Relaxed surfaces of Ge2TiW5 (Pmma)

Miller indices refer to the conventional cell with roughly a = 4.6 Å, b = 4.6 Å, c = 12.1 Å. A slab's termination, or an adsorbate's site, needn't be the most stable one. Unless it was free, the lattice is the bulk crystal's, which may come from another functional.

A (001) slab (4 Ge, 2 Ti and 10 W atoms), relaxed in RPBE:
16
Lattice="4.5956 0 0 0 4.5993 0 0 0 25.3642" pbc="T T F"
Ge 2.298 3.449 7.404
Ge 0 1.15 7.463
Ti 0 3.449 8.683
W 2.298 1.15 8.843
W 0 1.15 10.335
W 2.298 3.449 10.304
W 2.298 1.15 11.931
W 0 3.449 11.883
W 2.298 3.449 13.433
W 0 1.15 13.482
W 0 3.449 15.029
W 2.298 1.15 15.06
W 2.298 3.449 16.522
Ti 0 1.15 16.681
Ge 0 3.449 17.901
Ge 2.298 1.15 17.96

A (001) slab with H added as an adsorbate (8 Ge, 1 H, 4 Ti and 20 W atoms), relaxed in RPBE with the first 16 atoms held:
33
Lattice="4.5956 4.5993 0 -4.5956 4.5993 0 0 0 25.3642" pbc="T T F"
Ge 0 1.15 6.213
Ge -2.298 3.449 6.154
Ge 2.298 3.449 6.154
Ge 0 5.749 6.213
Ti 0 3.449 7.433
Ti 0 8.049 7.433
W -2.298 5.749 7.593
W 2.298 5.749 7.593
W 0 1.15 9.085
W -2.298 3.449 9.054
W 2.298 3.449 9.054
W 0 5.749 9.085
W 0 3.449 10.633
W 0 8.049 10.633
W -2.298 5.749 10.681
W 2.298 5.749 10.681
W 0 1.15 12.231
W -2.3 3.449 12.186
W 2.3 3.449 12.186
W 0 5.749 12.231
W 0 3.449 13.787
W -2.298 5.749 13.8
W 2.298 5.749 13.8
W 0 8.049 13.78
W -2.284 3.449 15.28
W 2.284 3.449 15.28
Ti -0.001 1.136 15.393
Ti -0.001 5.763 15.393
Ge -0.001 3.449 16.737
Ge -2.299 5.75 16.67
Ge 2.297 5.749 16.67
Ge 0 8.049 16.725
H 0.001 3.449 18.291

A (001) slab with H added as an adsorbate (8 Ge, 1 H, 4 Ti and 20 W atoms), relaxed in RPBE with the first 16 atoms held:
33
Lattice="4.5956 4.5993 0 -4.5956 4.5993 0 0 0 25.3642" pbc="T T F"
Ge 0 1.15 6.213
Ge -2.298 3.449 6.154
Ge 2.298 3.449 6.154
Ge 0 5.749 6.213
Ti 0 3.449 7.433
Ti 0 8.049 7.433
W -2.298 5.749 7.593
W 2.298 5.749 7.593
W 0 1.15 9.085
W -2.298 3.449 9.054
W 2.298 3.449 9.054
W 0 5.749 9.085
W 0 3.449 10.633
W 0 8.049 10.633
W -2.298 5.749 10.681
W 2.298 5.749 10.681
W 0 1.15 12.236
W -2.298 3.449 12.174
W 2.298 3.449 12.205
W 0 5.749 12.236
W -0.01 3.449 13.782
W -2.298 5.744 13.815
W 2.298 5.754 13.815
W 0.01 8.049 13.782
W -2.298 3.449 15.233
W 2.298 3.449 15.318
Ti 0 1.15 15.464
Ti 0 5.749 15.464
Ge -0.04 3.449 16.681
Ge -2.298 5.736 16.744
Ge 2.298 5.763 16.744
Ge 0.04 8.049 16.681
H 2.298 3.449 17.081
